Relaxed structures from a DFT study of SiH3 adsorbed on Si-terminated ZrSi2(021) (axes c < a < b)

They can include metastable forms and reference structures, such as a clean host or a free molecule. Learned potentials proposed many of the starting structures, and made any amorphous part.

A slab (H3Si37Zr18), relaxed in rev-vdW-DF2 with the first 30 atoms held:
58
Lattice="9.9472 0 0 -3.7619 9.2084 0 0 0 25" pbc="T T F"
Si 2.498 0.55 6
Si 4.559 3.619 6
Si 6.621 6.689 6
Si 7.399 1.712 6.352
Si -0.487 4.781 6.352
Si 1.575 7.851 6.352
Zr 9.669 0.187 7.045
Zr 1.783 3.256 7.045
Zr 3.845 6.326 7.045
Zr 4.782 1.242 7.301
Zr 6.844 4.311 7.301
Zr -1.041 7.381 7.301
Si -0.833 2.787 7.994
Si 1.229 5.856 7.994
Si 3.291 8.926 7.994
Si 2.007 0.879 8.345
Si 4.068 3.949 8.345
Si 6.13 7.018 8.345
Si 5.917 2.707 9.291
Si -1.969 5.777 9.291
Si 0.093 8.846 9.291
Si 8.756 0.8 9.642
Si 0.871 3.869 9.642
Si 2.932 6.939 9.642
Zr 3.141 2.345 10.335
Zr 5.202 5.414 10.335
Zr -2.683 8.484 10.335
Zr 6.14 0.33 10.591
Zr 8.202 3.4 10.591
Zr 0.316 6.469 10.591
Si 0.515 1.89 11.274
Si 2.568 4.947 11.274
Si 4.63 8.026 11.28
Si -2.458 6.106 11.64
Si 5.402 3.042 11.66
Si -0.412 9.196 11.66
Si 7.239 1.813 12.583
Si -0.643 4.886 12.59
Si 1.421 7.96 12.583
Si 2.276 2.925 13.008
Si 4.313 5.983 13.014
Si -3.546 9.091 13.014
Zr 6.64 4.432 13.62
Zr -1.23 7.524 13.62
Zr 4.572 1.383 13.652
Zr -0.383 2.487 13.863
Zr 1.677 5.553 13.863
Zr 3.721 8.636 13.872
Si 6.054 7.069 14.397
Si 1.842 1.013 14.549
Si 3.882 4.051 14.548
Si 7.037 1.983 14.918
Si -0.858 5.031 14.926
Si 1.188 8.083 14.918
H 3.808 8.58 16.025
Si 5.064 7.733 16.392
H 4.504 6.62 17.21
H 5.884 8.671 17.21

A slab (H3Si37Zr18), relaxed in rev-vdW-DF2 with the first 30 atoms held:
58
Lattice="9.9472 0 0 -3.7619 9.2084 0 0 0 25" pbc="T T F"
Si 2.498 0.55 6
Si 4.559 3.619 6
Si 6.621 6.689 6
Si 7.399 1.712 6.352
Si -0.487 4.781 6.352
Si 1.575 7.851 6.352
Zr 9.669 0.187 7.045
Zr 1.783 3.256 7.045
Zr 3.845 6.326 7.045
Zr 4.782 1.242 7.301
Zr 6.844 4.311 7.301
Zr -1.041 7.381 7.301
Si -0.833 2.787 7.994
Si 1.229 5.856 7.994
Si 3.291 8.926 7.994
Si 2.007 0.879 8.345
Si 4.068 3.949 8.345
Si 6.13 7.018 8.345
Si 5.917 2.707 9.291
Si -1.969 5.777 9.291
Si 0.093 8.846 9.291
Si 8.756 0.8 9.642
Si 0.871 3.869 9.642
Si 2.932 6.939 9.642
Zr 3.141 2.345 10.335
Zr 5.202 5.414 10.335
Zr -2.683 8.484 10.335
Zr 6.14 0.33 10.591
Zr 8.202 3.4 10.591
Zr 0.316 6.469 10.591
Si 0.51 1.882 11.276
Si 2.574 4.956 11.276
Si 4.635 8.022 11.265
Si 5.401 3.041 11.648
Si -0.411 9.197 11.648
Si -2.476 6.118 11.669
Si 7.228 1.825 12.594
Si -0.634 4.88 12.632
Si 1.406 7.966 12.594
Si 2.244 2.947 12.988
Si 4.319 6.035 12.982
Si -3.592 9.067 12.982
Zr 4.56 1.391 13.647
Zr 6.575 4.45 13.615
Zr -1.271 7.577 13.615
Zr -0.381 2.479 13.878
Zr 1.684 5.554 13.878
Zr 3.721 8.637 13.857
Si 1.855 0.933 14.415
Si 3.962 4.069 14.415
Si 5.92 7.159 14.533
Si 7.028 1.966 14.935
Si 1.199 8.098 14.935
Si -1.14 5.22 14.986
H 0.622 2.56 15.747
H 1.988 4.595 15.747
Si 0.509 4.112 16.095
H 0.478 4.133 17.583

A slab (H3Si37Zr18), relaxed in rev-vdW-DF2 with the first 30 atoms held:
58
Lattice="9.9472 0 0 -3.7619 9.2084 0 0 0 25" pbc="T T F"
Si 2.498 0.55 6
Si 4.559 3.619 6
Si 6.621 6.689 6
Si 7.399 1.712 6.352
Si -0.487 4.781 6.352
Si 1.575 7.851 6.352
Zr 9.669 0.187 7.045
Zr 1.783 3.256 7.045
Zr 3.845 6.326 7.045
Zr 4.782 1.242 7.301
Zr 6.844 4.311 7.301
Zr -1.041 7.381 7.301
Si -0.833 2.787 7.994
Si 1.229 5.856 7.994
Si 3.291 8.926 7.994
Si 2.007 0.879 8.345
Si 4.068 3.949 8.345
Si 6.13 7.018 8.345
Si 5.917 2.707 9.291
Si -1.969 5.777 9.291
Si 0.093 8.846 9.291
Si 8.756 0.8 9.642
Si 0.871 3.869 9.642
Si 2.932 6.939 9.642
Zr 3.141 2.345 10.335
Zr 5.202 5.414 10.335
Zr -2.683 8.484 10.335
Zr 6.14 0.33 10.591
Zr 8.202 3.4 10.591
Zr 0.316 6.469 10.591
Si 0.519 1.888 11.29
Si 2.577 4.957 11.263
Si 4.63 8.025 11.268
Si 5.381 3.054 11.681
Si -2.492 6.119 11.658
Si -0.41 9.201 11.664
Si 7.203 1.834 12.595
Si -0.661 4.892 12.576
Si 1.399 7.976 12.596
Si 2.266 2.958 12.996
Si 4.325 6.029 12.966
Si -3.61 9.028 12.986
Zr -1.262 7.513 13.617
Zr 4.559 1.392 13.746
Zr 6.613 4.469 13.65
Zr -0.414 2.501 13.826
Zr 1.668 5.556 13.848
Zr 3.727 8.632 13.86
Si 1.82 0.998 14.404
Si 3.912 4.167 14.512
Si 5.933 7.127 14.539
Si 7.054 1.96 14.94
Si -0.853 5.021 14.91
Si 1.197 8.056 14.933
H 4.498 1.516 15.888
Si 3.001 1.407 16.358
H 2.757 2.678 17.106
H 3.05 0.236 17.284
